Relaxed structures: R-3m CaCN2(01-12) on Fd-3m Si(110)

1 cell of CaCN2(01-12) on 1 of Si(110), with [2-1-10] along [1-10]; the film is strained by +4.7% and +1.0% in the plane and +0.1% along its normal. The learned potential PET-MAD placed the film on the substrate, for up to three pairs of terminations. DFT then relaxed up to 6 Å on each side of the interface, with the rest of the substrate held and the rest of the film rigid, and the same atoms of each slab alone.

The interface (7 C, 7 Ca, 2 H, 14 N and 24 Si atoms), relaxed in r2SCAN+rVV10:
54
Lattice="3.8403 0 0 0 5.431 0 0 0 56" pbc="T T F"
H 0.008 2.223 6.744
H 1.932 4.58 6.744
Si 1.927 0.02 7.959
Si 0.008 1.355 7.96
Si 0.006 2.723 9.86
Si 1.927 4.077 9.858
Si 1.922 0.004 11.774
Si 0.004 1.359 11.772
Si 0 2.716 13.687
Si 1.92 4.073 13.687
Si 1.92 0 15.607
Si 0 1.358 15.607
Si 0 2.716 17.527
Si 1.92 4.073 17.527
Si 1.92 0 19.447
Si 0 1.358 19.447
Si 0 2.716 21.368
Si 1.92 4.073 21.368
Si 1.92 0 23.288
Si 0 1.358 23.288
Si 3.839 2.723 25.19
Si 1.919 4.08 25.236
Si 3.838 1.376 27.095
Si 1.918 0.037 27.171
Si 1.918 3.939 28.965
Si 3.838 2.593 29.068
N 1.918 4.63 30.847
Ca 3.837 0.806 31.406
C 1.917 3.567 31.522
N 1.917 2.506 32.1
N 3.837 0.468 33.884
Ca 1.916 2.048 34.419
C 3.837 4.774 34.389
N 3.837 3.65 34.893
N 1.916 1.733 36.796
C 1.918 0.622 37.316
Ca 3.836 3.336 37.315
N 1.92 4.942 37.837
N 3.836 2.995 39.717
C 3.838 1.884 40.237
Ca 1.916 4.598 40.235
N 0 0.773 40.758
N 1.916 4.257 42.638
Ca 3.836 0.429 43.156
C 1.918 3.146 43.158
N 1.92 2.035 43.678
N 3.834 0.119 45.608
C 3.835 4.395 46.028
Ca 1.915 1.682 46.093
N 3.836 3.242 46.448
N 1.915 1.544 48.598
Ca 3.834 3.124 48.845
C 1.914 0.342 48.912
N 1.912 4.587 49.194

The strained slab of R-3m CaCN2(01-12) alone (7 C, 7 Ca and 14 N atoms), relaxed in r2SCAN+rVV10:
28
Lattice="3.8403 0 0 0 5.431 0 0 0 32" pbc="T T F"
N 1.916 4.63 7.119
Ca 3.836 0.654 7.433
C 1.916 3.438 7.383
N 1.916 2.23 7.668
N 3.835 0.572 9.82
Ca 1.915 2.128 10.161
C 3.835 4.844 10.23
N 3.835 3.682 10.635
N 1.915 1.784 12.558
C 1.917 0.672 13.079
Ca 3.834 3.386 13.077
N 1.918 4.992 13.599
N 3.835 3.046 15.479
C 3.837 1.934 15.999
Ca 1.914 4.648 15.998
N 3.839 0.823 16.52
N 1.915 4.308 18.4
Ca 3.834 0.479 18.919
C 1.917 3.196 18.92
N 1.918 2.085 19.441
N 3.833 0.169 21.371
C 3.833 4.445 21.79
Ca 1.913 1.733 21.855
N 3.834 3.292 22.211
N 1.914 1.594 24.36
Ca 3.832 3.175 24.607
C 1.913 0.392 24.674
N 1.911 4.637 24.956
